Relaxed point defects in Hf2NSc (P3m1)

Each is one defect in a periodic cell, named by the atoms that it adds and removes. Nearby atoms may have rearranged, and its site needn't be the most stable one. Unless it was free, the lattice is the bulk crystal's, which may come from another functional.

O in place of one N atom (Hf54N26OSc27), relaxed in r2SCAN:
108
Lattice="-9.5921 0 0 4.796 -8.307 0 -14.3881 8.307 23.0628" pbc="T T T"
Hf -4.794 -8.306 0
Hf 0.002 -5.537 -0.002
N -3.202 -7.387 1.299
N 0.002 -7.384 1.286
N 3.207 -7.387 1.299
N -4.794 -4.618 1.294
N -1.598 -4.613 1.286
N 1.602 -4.613 1.286
N -6.397 -1.842 1.294
N -3.191 -1.843 1.294
N 0.002 -1.837 1.299
Sc -1.597 -6.46 2.589
Sc 1.601 -6.46 2.589
Sc -4.794 -6.428 2.566
Sc -6.392 -3.691 2.588
Sc -3.196 -3.691 2.588
Sc 0.002 -3.691 2.589
Sc -7.964 -0.938 2.566
Sc -4.794 -0.922 2.588
Sc -1.624 -0.938 2.566
N -6.384 -5.548 3.906
N -3.204 -5.548 3.907
N 0.002 -5.537 3.906
N -7.997 -2.755 3.906
N -4.794 -2.768 3.909
N -1.591 -2.755 3.907
O -9.59 0.001 3.903
N -6.407 0 3.907
N -3.181 0 3.906
Sc -7.994 -4.615 5.132
Sc -4.794 -4.615 5.131
Sc -1.594 -4.615 5.132
Sc -6.394 -1.844 5.131
Sc -3.194 -1.844 5.131
Sc -4.794 0.927 5.132
Sc -9.59 -1.879 5.156
Sc -11.219 0.941 5.156
Sc -7.961 0.942 5.156
N -9.59 -3.682 6.518
N -6.394 -3.691 6.539
N -3.194 -3.692 6.539
N -11.179 -0.916 6.519
N -8.001 -0.916 6.519
N -4.794 -0.92 6.539
N -12.78 1.843 6.518
N -9.59 1.836 6.519
N -6.401 1.843 6.518
Sc -6.393 -5.534 7.682
Sc -3.196 -5.534 7.682
Sc 0.002 -5.537 7.678
Sc -7.989 -2.769 7.682
Sc -4.794 -2.768 7.675
Sc -1.599 -2.769 7.682
Sc -9.59 0.001 7.674
Sc -6.39 -0.001 7.682
Sc -3.197 -0.001 7.682
Hf -9.589 -3.692 10.449
Hf -12.788 1.848 10.449
Hf -6.391 1.848 10.449
Hf -6.391 -3.69 10.455
Hf -3.196 -3.69 10.455
Hf -11.187 -0.921 10.452
Hf -7.992 -0.921 10.453
Hf -4.793 -0.923 10.455
Hf -9.59 1.846 10.453
Hf -11.187 -2.768 12.894
Hf -7.991 -2.768 12.894
Hf -4.793 -2.767 12.896
Hf -12.786 0.002 12.894
Hf -9.589 0.001 12.895
Hf -6.392 0.002 12.893
Hf -14.385 2.771 12.894
Hf -11.189 2.77 12.894
Hf -7.99 2.77 12.893
Hf -14.385 -0.92 15.454
Hf -11.189 -0.922 15.453
Hf -7.99 -0.922 15.453
Hf -15.985 1.847 15.453
Hf -12.786 1.847 15.453
Hf -9.589 1.849 15.453
Hf -17.581 4.616 15.454
Hf -14.385 4.618 15.453
Hf -11.19 4.616 15.454
Hf -15.984 0.002 17.962
Hf -12.787 0.002 17.962
Hf -9.59 0.001 17.96
Hf -17.583 2.77 17.962
Hf -14.386 2.77 17.961
Hf -11.188 2.77 17.962
Hf -19.182 5.539 17.959
Hf -15.984 5.539 17.962
Hf -12.787 5.539 17.962
Hf -17.586 -0.92 20.507
Hf -11.185 -0.92 20.506
Hf -19.182 1.844 20.507
Hf -15.981 1.849 20.507
Hf -12.791 1.849 20.507
Hf -20.778 4.618 20.506
Hf -17.585 4.618 20.505
Hf -14.386 4.612 20.507
Hf -19.182 7.383 20.505
Hf -15.982 0.005 23.053
Hf -12.79 0.005 23.053
Hf -17.579 2.771 23.053
Hf -11.193 2.771 23.053
Hf -19.182 5.539 23.058
Hf -15.983 5.535 23.053
Hf -12.789 5.535 23.053
